Relaxed point defects in NaU2Hf4P7 (P-6m2)

Each is one defect in a periodic cell, named by the atoms that it adds and removes. Nearby atoms may have rearranged, and its site needn't be the most stable one. Unless it was free, the lattice is the bulk crystal's, which may come from another functional.

One interstitial He atom (HeHf24Na6P42U12), relaxed in r2SCAN with the lattice free:
85
Lattice="0 -6.5158 0 -5.6429 3.2579 0 0 0 -46.1027" pbc="T T T"
P -5.641 -1.108 -44.074
P -1.878 -1.111 -44.074
P -3.762 2.147 -44.074
Hf -3.76 -2.196 -42.719
Hf -5.641 1.062 -42.706
Hf -1.879 1.062 -42.719
P -1.879 -3.282 -41.102
P -3.76 -0.024 -41.102
P -5.641 3.234 -41.102
U -5.641 -1.11 -39.339
U -1.88 -1.11 -39.339
U -3.76 2.148 -39.339
P -3.76 -2.196 -37.604
P -5.641 1.062 -37.604
P -1.879 1.062 -37.604
Hf -1.879 -3.282 -36.165
Hf -3.76 -0.024 -36.165
Hf -5.641 3.234 -36.165
P -5.641 -1.11 -34.554
P -1.879 -1.11 -34.554
P -3.76 2.148 -34.554
Hf -1.879 -3.282 -32.943
Hf -3.76 -0.024 -32.943
Hf -5.641 3.234 -32.943
P -3.76 -2.196 -31.504
P -5.641 1.062 -31.504
P -1.879 1.062 -31.504
U -5.641 -1.11 -29.767
U -1.879 -1.11 -29.767
U -3.76 2.148 -29.767
P -1.879 -3.282 -28.004
P -3.76 -0.024 -28.004
P -5.641 3.234 -28.004
Hf -3.76 -2.196 -26.393
Hf -5.641 1.062 -26.393
Hf -1.879 1.062 -26.393
P -5.641 -1.11 -25.035
P -1.879 -1.11 -25.035
P -3.76 2.148 -25.035
Na -1.879 -3.282 -23.059
Na -3.76 -0.024 -23.059
Na -5.641 3.234 -23.059
P -5.641 -1.11 -21.082
P -1.879 -1.11 -21.082
P -3.76 2.148 -21.082
Hf -3.76 -2.196 -19.724
Hf -5.641 1.062 -19.724
Hf -1.879 1.062 -19.724
P -1.879 -3.282 -18.113
P -3.76 -0.024 -18.113
P -5.641 3.234 -18.113
U -5.641 -1.11 -16.35
U -1.879 -1.11 -16.35
U -3.76 2.148 -16.35
P -3.76 -2.196 -14.613
P -5.641 1.062 -14.613
P -1.879 1.062 -14.613
Hf -1.879 -3.282 -13.174
Hf -3.76 -0.024 -13.174
Hf -5.641 3.234 -13.174
P -5.641 -1.11 -11.563
P -1.879 -1.11 -11.563
P -3.76 2.148 -11.563
Hf -1.879 -3.282 -9.952
Hf -3.76 -0.024 -9.952
Hf -5.641 3.234 -9.952
P -3.76 -2.196 -8.513
P -5.641 1.062 -8.513
P -1.879 1.062 -8.513
U -5.641 -1.11 -6.778
U -1.88 -1.11 -6.778
U -3.76 2.148 -6.778
P -1.879 -3.282 -5.015
P -3.76 -0.024 -5.015
P -5.641 3.234 -5.015
Hf -3.76 -2.196 -3.398
Hf -5.641 1.062 -3.411
Hf -1.879 1.062 -3.398
P -5.641 -1.108 -2.043
P -1.878 -1.111 -2.043
P -3.762 2.147 -2.043
Na -1.938 -3.316 -0.007
Na -5.641 -3.213 -0.007
Na -3.701 -0.058 -0.007
He -5.641 1.062 -0.007
